Relaxed point defects in Ga7Te10 (R32)

Each is one defect in a periodic cell, named by the atoms that it adds and removes. Nearby atoms may have rearranged, and its site needn't be the most stable one. Unless it was free, the lattice is the bulk crystal's, which may come from another functional.

Ca in place of one Ga atom (CaGa27Te40, charge +1), relaxed in HSE06:
68
Lattice="-7.1944 -12.461 0 -14.3887 0 0 0 -8.3073 -11.9242" pbc="T T T"
Te -17.26 -19.122 -10.894
Ga -14.63 -18.996 -10.805
Te -10.69 -17.859 -10.758
Ga -12.091 -15.615 -10.762
Ga -16.048 -15.051 -10.762
Te -14.832 -12.812 -10.703
Ga -14.196 -8.09 -10.613
Ga -10.133 -9.294 -10.488
Ga -8.369 -16.638 -10.344
Ca -5.004 -10.275 -9.78
Te -12.537 -9.967 -9.651
Te -2.149 -8.861 -9.696
Te -20.85 -18.217 -9.386
Te -4.798 -13.24 -9.274
Te -8.341 -10.348 -8.931
Te -8.346 -14.62 -8.776
Te -16.729 -16.047 -8.401
Te -12.598 -14.931 -8.251
Te -6.56 -6.595 -8.299
Ga -17.373 -13.583 -7.581
Ga -10.212 -15.635 -7.361
Ga -8.388 -8.27 -7.404
Ga -14.394 -16.649 -7.29
Ga -16.228 -9.811 -7.321
Te -15.118 -12.2 -7.177
Ga -12.132 -9.344 -7.09
Te -10.743 -7.098 -7.044
Ga -14.724 -6.043 -6.982
Te -2.953 -5.841 -6.992
Te -4.324 -9.597 -6.511
Te -11.391 -11.541 -5.965
Te -14.384 -8.462 -5.953
Te -7.227 -12.574 -5.947
Te -17.975 -13.834 -4.955
Ga -4.962 -11.6 -4.96
Te -13.694 -4.695 -4.962
Te -10.234 -14.891 -4.789
Ga -9.136 -11.087 -4.784
Te -7.855 -8.767 -4.844
Ga -7.249 -4.163 -4.804
Ga -7.601 -14.8 -4.597
Ga -15.659 -12.562 -4.613
Ga -10.069 -7.332 -4.465
Ga -3.196 -5.041 -4.49
Te -13.809 -14.256 -3.747
Te -5.526 -5.883 -3.7
Te -9.53 -4.884 -3.645
Te -15.602 -10.492 -3.098
Te -11.847 -8.354 -2.95
Te -15.732 -5.945 -2.802
Te -5.284 -10.703 -2.461
Te -9.469 -11.743 -2.217
Te -13.795 -2.235 -2.142
Ga -17.338 -11.536 -1.545
Ga -10.041 -9.309 -1.404
Ga -4.894 -4.922 -1.271
Ga -7.066 -12.232 -1.188
Ga -7.423 -1.831 -1.237
Ga -9.126 -5.635 -1.102
Ga -15.666 -3.782 -1.094
Te -3.627 -2.705 -1.119
Te -10.052 -1.711 -1.121
Te -7.79 -7.923 -1.005
Te -17.719 -7.043 -0.895
Te -13.149 -12.422 -0.147
Te -14.235 -8.349 0
Te -11.404 -5.132 -0.029
Te -7.117 -4.196 -0.033

Ca in place of one Ga atom (CaGa27Te40, atomic moments summing to 0.6 μB), relaxed in HSE06:
68
Lattice="-7.1944 -12.461 0 -14.3887 0 0 0 -8.3073 -11.9242" pbc="T T T"
Te -14.375 -16.613 -11.923
Te -4.256 -15.334 -11.532
Te -17.275 -19.113 -10.87
Ga -14.643 -18.968 -10.795
Te -10.773 -17.848 -10.802
Ga -12.183 -15.597 -10.785
Ga -16.162 -15.079 -10.663
Te -14.945 -12.832 -10.676
Ga -14.241 -8.166 -10.711
Ga -10.146 -9.289 -10.491
Ga -8.42 -16.661 -10.403
Ca -4.974 -10.343 -9.897
Te -12.547 -9.982 -9.658
Te -2.181 -8.894 -9.717
Te -20.907 -18.284 -9.543
Te -4.891 -13.288 -8.988
Te -8.474 -14.587 -8.917
Te -8.329 -10.334 -8.948
Te -6.538 -6.6 -8.296
Te -16.625 -16.083 -8.213
Te -12.578 -14.932 -8.236
Ga -17.266 -13.633 -7.472
Ga -10.196 -15.66 -7.364
Ga -8.382 -8.266 -7.405
Ga -16.211 -9.743 -7.312
Ga -14.264 -16.675 -7.174
Te -15.086 -12.14 -7.142
Ga -12.155 -9.333 -7.095
Te -10.741 -7.096 -7.069
Ga -14.619 -5.925 -7.038
Te -2.863 -5.828 -6.963
Te -4.334 -9.618 -6.568
Te -11.387 -11.532 -5.985
Te -14.371 -8.366 -5.967
Te -7.226 -12.542 -5.941
Te -13.128 -4.223 -5.809
Ga -4.976 -11.567 -4.951
Te -17.936 -13.775 -4.877
Te -10.113 -14.941 -4.807
Ga -9.137 -11.081 -4.792
Te -7.879 -8.743 -4.838
Ga -7.468 -14.911 -4.724
Ga -7.103 -4.245 -4.689
Ga -15.605 -12.525 -4.57
Ga -10.094 -7.297 -4.479
Ga -2.988 -5.103 -4.394
Te -13.759 -14.251 -3.726
Te -9.493 -4.856 -3.675
Te -5.364 -5.95 -3.604
Te -15.591 -10.449 -3.062
Te -11.878 -8.336 -2.981
Te -15.677 -6.059 -2.752
Te -5.322 -10.697 -2.45
Te -9.494 -11.77 -2.244
Te -13.819 -2.35 -2.206
Ga -17.361 -11.486 -1.537
Ga -10.089 -9.33 -1.444
Ga -7.076 -12.362 -1.277
Ga -4.895 -5.012 -1.154
Ga -15.697 -3.992 -1.18
Ga -7.44 -1.794 -1.245
Te -7.867 -7.905 -1.063
Ga -9.193 -5.61 -1.118
Te -10.072 -1.663 -1.137
Te -3.635 -2.79 -1.048
Te -13.161 -12.398 -0.14
Te -11.49 -5.122 -0.074
Te -7.184 -4.148 -0.059

Ca in place of one Ga atom (CaGa27Te40, charge -1), relaxed in HSE06:
68
Lattice="-7.1944 -12.461 0 -14.3887 0 0 0 -8.3073 -11.9242" pbc="T T T"
Te -14.373 -16.619 -11.894
Te -17.262 -19.129 -10.853
Ga -14.623 -18.973 -10.794
Te -10.757 -17.836 -10.778
Ga -12.201 -15.598 -10.775
Ga -16.332 -15.112 -10.735
Te -14.994 -12.915 -10.701
Ga -14.215 -8.154 -10.698
Ga -10.13 -9.299 -10.473
Ga -8.396 -16.651 -10.392
Ca -4.949 -10.298 -9.797
Te -2.149 -8.879 -9.696
Te -12.54 -9.989 -9.647
Te -20.871 -18.268 -9.541
Te -4.896 -13.169 -8.984
Te -8.449 -14.579 -8.902
Te -8.323 -10.34 -8.922
Te -6.555 -6.579 -8.276
Te -16.707 -16.033 -8.23
Te -12.589 -14.923 -8.233
Ga -17.34 -13.562 -7.479
Ga -10.197 -15.64 -7.37
Ga -8.379 -8.266 -7.389
Ga -16.204 -9.732 -7.285
Ga -14.348 -16.633 -7.212
Te -15.097 -12.129 -7.127
Ga -12.148 -9.332 -7.084
Te -10.736 -7.093 -7.055
Ga -14.603 -5.904 -7.041
Te -2.846 -5.809 -6.98
Te -4.301 -9.529 -6.475
Te -11.386 -11.526 -5.959
Te -14.354 -8.342 -5.957
Te -7.228 -12.528 -5.939
Te -13.105 -4.157 -5.882
Ga -4.969 -11.554 -4.957
Te -10.103 -14.927 -4.811
Te -17.929 -13.755 -4.845
Ga -9.127 -11.099 -4.758
Te -7.882 -8.746 -4.82
Ga -7.455 -14.903 -4.719
Ga -7.124 -4.217 -4.727
Ga -15.602 -12.513 -4.554
Ga -10.093 -7.298 -4.462
Ga -2.997 -5.095 -4.402
Te -13.763 -14.25 -3.717
Te -5.391 -5.921 -3.667
Te -9.492 -4.858 -3.661
Te -15.587 -10.44 -3.044
Te -11.879 -8.345 -2.97
Te -15.559 -5.994 -2.877
Te -5.321 -10.702 -2.442
Te -9.499 -11.776 -2.205
Te -13.822 -2.348 -2.193
Ga -17.357 -11.485 -1.524
Ga -10.09 -9.328 -1.42
Ga -7.065 -12.363 -1.265
Ga -15.697 -4.017 -1.199
Ga -7.413 -1.841 -1.221
Te -7.867 -7.913 -1.058
Ga -9.174 -5.601 -1.098
Ga -4.861 -5.155 -1.128
Te -3.657 -2.881 -1.053
Te -10.05 -1.67 -1.117
Te -13.149 -12.428 -0.121
Te -18.479 -7.415 -0.139
Te -11.489 -5.135 -0.076
Te -7.146 -4.197 -0.04
